Relaxed point defects in SiNAlC (P3m1)

Each is one defect in a periodic cell, named by the atoms that it adds and removes. Nearby atoms may have rearranged, and its site needn't be the most stable one. Unless it was free, the lattice is the bulk crystal's, which may come from another functional.

One interstitial H atom (Al16C16HN16Si16, charge -1), relaxed in r2SCAN+rVV10:
65
Lattice="7.719 2.6739 -5.0167 -1.5438 8.0218 -5.0167 7.719 2.6739 5.0167" pbc="T T T"
N 4.559 9.762 -8.315
Al 6.177 9.057 -7.572
C 4.644 6.232 -5.594
C 7.723 6.255 -5.627
C 3.086 8.909 -5.593
C 6.173 8.894 -5.559
C 9.266 8.914 -5.603
C 10.796 11.579 -5.628
Si 7.722 4.474 -5.068
Si 12.338 12.468 -5.066
Si 3.099 7.122 -5.044
Si 6.182 7.127 -5.032
Si 9.262 7.131 -5.047
Si 4.629 9.807 -5.027
Si 7.717 9.807 -5.033
Si 10.808 9.809 -5.047
N 7.722 4.543 -3.3
N 0.08 7.086 -3.298
N 1.572 4.447 -3.236
N 4.679 4.431 -3.221
N 10.762 4.434 -3.225
N 3.112 7.113 -3.237
N 6.177 7.13 -3.224
N 9.263 7.136 -3.239
N 12.331 7.144 -3.214
N 4.611 9.806 -3.223
N 7.72 9.806 -3.226
N 10.803 9.803 -3.239
N 13.893 9.857 -3.224
Al 6.3 3.495 -2.555
Al 9.141 3.495 -2.555
Al 3.123 3.559 -2.579
Al 1.568 6.228 -2.592
Al 4.656 6.214 -2.577
Al 10.793 6.22 -2.581
Al 7.721 6.255 -2.582
Al 3.056 8.901 -2.598
Al 6.165 8.914 -2.595
Al 9.27 8.91 -2.596
Al 12.361 8.936 -2.58
Al 10.795 11.579 -2.583
H 7.721 2.674 -2.011
C 1.544 0.888 -0.603
C 3.088 3.562 -0.575
C 4.635 6.241 -0.574
C 7.722 6.247 -0.576
C 10.819 6.234 -0.579
C 13.9 6.236 -0.599
C 6.18 8.917 -0.604
C 9.285 8.901 -0.611
C 6.153 3.579 -0.54
C 9.279 3.579 -0.542
Si 7.739 9.794 -0.05
Si 3.075 1.774 -0.01
Si 4.624 4.462 -0.004
Si 7.716 4.461 -0.012
Si 10.813 4.456 -0.016
Si 6.176 7.149 -0.009
Si 9.277 7.127 -0.027
Si 12.368 7.121 -0.01
N 7.709 4.476 1.793
N 10.809 4.457 1.793
Al 6.163 3.574 2.427
Al 9.258 3.576 2.422
Al 7.715 6.274 2.419

One interstitial H atom (Al39C39HN39Si39, charge +1), relaxed in r2SCAN+rVV10:
157
Lattice="10.8066 2.6739 5.0167 6.1752 5.3479 -10.0334 -1.5438 8.0218 10.0334" pbc="T T T"
Al 7.72 6.231 -8.33
H 7.738 6.359 -6.496
C 4.635 6.242 -5.578
C 10.803 6.242 -5.573
C 7.721 6.248 -5.413
Si 4.636 4.459 -5.015
Si 12.354 7.131 -5.013
Si 6.135 7.154 -4.967
Si 9.305 7.154 -4.96
N 4.64 4.462 -3.211
N 7.723 4.457 -3.193
N 6.169 7.135 -3.181
N 9.275 7.134 -3.175
N 12.354 7.129 -3.206
N 15.445 7.133 -3.216
N 7.72 9.795 -3.21
N 10.807 9.805 -3.21
Al 3.091 3.578 -2.583
Al 6.175 3.564 -2.554
Al 13.897 6.236 -2.559
Al 12.35 8.914 -2.562
Al 15.433 8.911 -2.558
Al 4.624 6.239 -2.545
Al 7.72 6.242 -2.537
Al 10.819 6.234 -2.539
Al 6.174 8.92 -2.547
Al 9.268 8.921 -2.546
C 3.094 3.588 -0.588
C 6.178 3.566 -0.56
C 4.631 6.243 -0.552
C 7.72 6.24 -0.552
C 13.899 6.241 -0.555
C 6.176 8.913 -0.554
C 9.267 8.91 -0.555
C 12.351 8.916 -0.563
C 4.616 11.568 -0.588
C 7.738 11.57 -0.589
C 10.808 11.587 -0.562
C 13.893 11.587 -0.565
C 1.546 0.889 -0.469
C 10.812 6.237 -0.545
Si 3.17 1.829 -0.061
Si 6.177 12.381 -0.063
Si 4.641 4.466 0
Si 7.721 4.458 0.003
Si 10.813 4.454 0.008
Si 3.084 7.128 0.005
Si 6.175 7.131 0.006
Si 9.265 7.13 0.004
Si 12.354 7.136 -0.001
Si 4.623 9.789 0.001
Si 7.726 9.792 0.001
Si 10.808 9.805 0.003
Si 13.89 9.807 -0.001
Si 9.27 12.476 -0.009
N -0.043 1.806 1.758
N 3.133 1.806 1.76
N 1.544 4.449 1.802
N 4.629 4.456 1.806
N 7.714 4.459 1.806
N 10.815 4.452 1.826
N 3.086 7.129 1.812
N 6.175 7.131 1.81
N 9.259 7.133 1.807
N 12.354 7.138 1.803
N 4.628 9.803 1.807
N 7.722 9.807 1.806
N 10.807 9.807 1.809
N 13.895 9.803 1.806
N 6.177 12.421 1.758
N 9.259 12.483 1.8
N 12.351 12.477 1.806
N 15.439 12.471 1.802
Al 9.251 3.56 2.432
Al 10.806 6.252 2.433
Al 3.089 3.57 2.46
Al 6.174 3.565 2.454
Al 1.542 6.239 2.458
Al 4.632 6.24 2.455
Al 7.718 6.241 2.456
Al 3.085 8.911 2.46
Al 6.176 8.913 2.454
Al 9.264 8.914 2.456
Al 12.35 8.917 2.458
Al 4.627 11.581 2.457
Al 7.728 11.582 2.46
Al 10.808 11.587 2.456
Al 13.892 11.584 2.457
Al 9.27 14.258 2.463
Al 12.35 14.257 2.456
C 9.241 3.558 4.427
C 10.8 6.26 4.429
C -0.001 3.56 4.453
C 3.086 3.56 4.457
C 6.169 3.564 4.455
C 1.544 6.232 4.462
C 4.634 6.236 4.452
C 7.718 6.24 4.456
C 3.09 8.912 4.462
C 6.176 8.915 4.453
C 9.26 8.919 4.456
C 12.348 8.913 4.458
C 4.636 11.591 4.452
C 7.719 11.592 4.456
C 10.803 11.59 4.458
C 13.89 11.581 4.457
C 12.349 14.26 4.457
Si 1.542 4.45 5.02
Si 4.632 4.459 5.017
Si 7.706 4.458 5.012
Si 10.726 4.501 4.954
Si 3.092 7.125 5.01
Si 6.174 7.132 5.013
Si 9.254 7.143 5.013
Si 12.349 7.136 5.01
Si 1.546 9.803 5.019
Si 4.635 9.803 5.013
Si 7.719 9.804 5.017
Si 10.805 9.806 5.018
Si 6.179 12.439 5.048
Si 9.264 12.48 5.025
Si 12.349 12.477 5.019
Si 13.89 15.148 5.008
N 7.72 4.454 6.819
N 0.002 7.135 6.839
N 3.095 7.127 6.815
N 6.177 7.132 6.82
N 9.266 7.132 6.821
N 1.54 9.802 6.839
N 4.638 9.81 6.818
N 7.722 9.808 6.824
N 10.808 9.805 6.826
N 9.266 12.479 6.83
N 12.351 12.478 6.826
Al 1.556 6.231 7.45
Al 3.102 8.909 7.447
Al 4.637 6.24 7.471
Al 7.719 6.24 7.468
Al 10.806 6.244 7.474
Al 0.003 8.912 7.491
Al 6.18 8.914 7.469
Al 9.265 8.915 7.474
Al 7.728 11.586 7.486
Al 10.81 11.585 7.48
C 3.112 8.908 9.443
C 6.179 8.912 9.468
C 9.266 8.913 9.478
C 7.723 11.587 9.484
C 10.811 11.586 9.483
Si 6.176 7.13 10.032
Si 9.259 7.129 10.03
Si 4.647 9.806 10.031
Si 7.718 9.801 10.03
Si 10.809 9.804 10.036
N 4.632 9.801 11.838
N 7.715 9.8 11.835
Al 9.253 8.904 12.466

One interstitial H atom (Al39C39HN39Si39, atomic moments summing to 0.6 μB), relaxed in r2SCAN+rVV10:
157
Lattice="10.8066 2.6739 5.0167 6.1752 5.3479 -10.0334 -1.5438 8.0218 10.0334" pbc="T T T"
Al 7.686 6.222 -7.588
H 6.175 5.349 -6.728
C 4.629 6.241 -5.56
C 7.722 6.241 -5.559
C 10.805 6.241 -5.583
Si 4.624 4.452 -5.001
Si 6.175 7.14 -5.001
Si 9.271 7.138 -5.02
Si 12.352 7.129 -5.027
N 4.63 4.456 -3.201
N 7.72 4.456 -3.201
N 6.174 7.133 -3.201
N 9.264 7.134 -3.213
N 12.344 7.13 -3.218
N 15.411 7.117 -3.245
N 7.719 9.803 -3.218
N 10.81 9.805 -3.217
Al 3.084 3.563 -2.56
Al 6.176 3.559 -2.559
Al 4.627 6.242 -2.558
Al 7.722 6.242 -2.559
Al 10.805 6.239 -2.566
Al 13.887 6.237 -2.574
Al 6.175 8.918 -2.56
Al 9.265 8.917 -2.565
Al 12.358 8.913 -2.569
Al 15.471 8.896 -2.572
C 1.541 0.892 -0.578
C 3.086 3.564 -0.562
C 6.173 3.566 -0.563
C 4.63 6.24 -0.561
C 7.717 6.241 -0.563
C 10.806 6.24 -0.567
C 13.895 6.242 -0.569
C 6.173 8.917 -0.561
C 9.26 8.915 -0.567
C 12.349 8.915 -0.568
C 4.63 11.591 -0.578
C 7.721 11.586 -0.581
C 10.806 11.588 -0.568
C 13.894 11.588 -0.569
Si 3.079 1.779 -0.001
Si 4.629 4.456 -0.003
Si 7.717 4.458 -0.006
Si 10.806 4.458 -0.009
Si 3.087 7.135 -0.004
Si 6.174 7.134 -0.002
Si 9.262 7.132 -0.008
Si 12.35 7.132 -0.009
Si 4.631 9.814 -0.001
Si 7.718 9.808 -0.006
Si 10.804 9.805 -0.008
Si 13.885 9.81 -0.004
Si 6.179 12.477 -0.02
Si 9.26 12.476 -0.008
N 0 1.815 1.772
N 3.075 1.776 1.807
N 1.545 4.465 1.801
N 4.629 4.456 1.804
N 7.716 4.459 1.8
N 10.807 4.458 1.797
N 3.089 7.138 1.803
N 6.174 7.135 1.805
N 9.261 7.131 1.799
N 12.354 7.132 1.798
N 4.631 9.822 1.807
N 7.724 9.803 1.801
N 10.808 9.804 1.799
N 13.892 9.808 1.804
N 6.202 12.465 1.773
N 9.268 12.476 1.8
N 12.353 12.476 1.797
N 15.439 12.478 1.798
Al 3.082 3.561 2.448
Al 9.261 3.567 2.444
Al 1.545 6.245 2.449
Al 10.807 6.243 2.442
Al 3.089 8.924 2.447
Al 6.173 8.922 2.449
Al 9.265 8.911 2.45
Al 4.631 11.627 2.445
Al 7.725 11.585 2.446
Al 10.81 11.587 2.449
Al 9.255 14.258 2.448
Al 12.345 14.259 2.441
Al 6.174 3.565 2.451
Al 4.63 6.241 2.45
Al 7.718 6.241 2.451
Al 12.35 8.913 2.452
Al 13.896 11.591 2.453
C -0.001 3.564 4.447
C 3.088 3.568 4.45
C 9.264 3.565 4.439
C 1.542 6.239 4.449
C 4.631 6.241 4.45
C 10.807 6.247 4.435
C 3.085 8.914 4.448
C 9.262 8.913 4.449
C 10.806 11.586 4.449
C 12.345 14.259 4.435
C 6.176 3.566 4.452
C 7.719 6.238 4.451
C 6.175 8.913 4.451
C 12.352 8.915 4.451
C 4.632 11.583 4.475
C 7.719 11.587 4.451
C 13.896 11.591 4.453
Si 1.542 4.457 5.008
Si 4.633 4.458 5.009
Si 7.725 4.453 5.012
Si 10.806 4.465 4.995
Si 3.086 7.131 5.007
Si 6.176 7.128 5.009
Si 9.264 7.13 5.007
Si 12.348 7.131 5.01
Si 1.543 9.806 5.008
Si 4.629 9.792 5.014
Si 7.719 9.803 5.01
Si 10.806 9.804 5.009
Si 6.183 12.474 5.032
Si 9.264 12.479 5.009
Si 12.349 12.481 5.007
Si 13.887 15.15 4.995
N 7.732 4.449 6.821
N 0.001 7.13 6.813
N 3.089 7.132 6.814
N 6.178 7.128 6.817
N 9.261 7.136 6.815
N 1.544 9.806 6.815
N 4.631 9.799 6.822
N 7.717 9.806 6.818
N 10.805 9.805 6.817
N 9.261 12.479 6.817
N 12.345 12.477 6.815
Al 1.546 6.238 7.459
Al 4.632 6.24 7.465
Al 7.724 6.234 7.463
Al 10.806 6.248 7.459
Al 0 8.914 7.461
Al 3.083 8.912 7.47
Al 6.176 8.909 7.468
Al 9.261 8.915 7.465
Al 7.721 11.586 7.472
Al 10.805 11.587 7.465
C 3.083 8.913 9.469
C 6.173 8.914 9.467
C 9.261 8.914 9.464
C 7.718 11.588 9.469
C 10.806 11.589 9.465
Si 6.175 7.13 10.024
Si 9.262 7.131 10.024
Si 4.627 9.804 10.027
Si 7.717 9.805 10.025
Si 10.805 9.806 10.023
N 4.625 9.805 11.833
N 7.716 9.804 11.831
Al 9.262 8.914 12.477
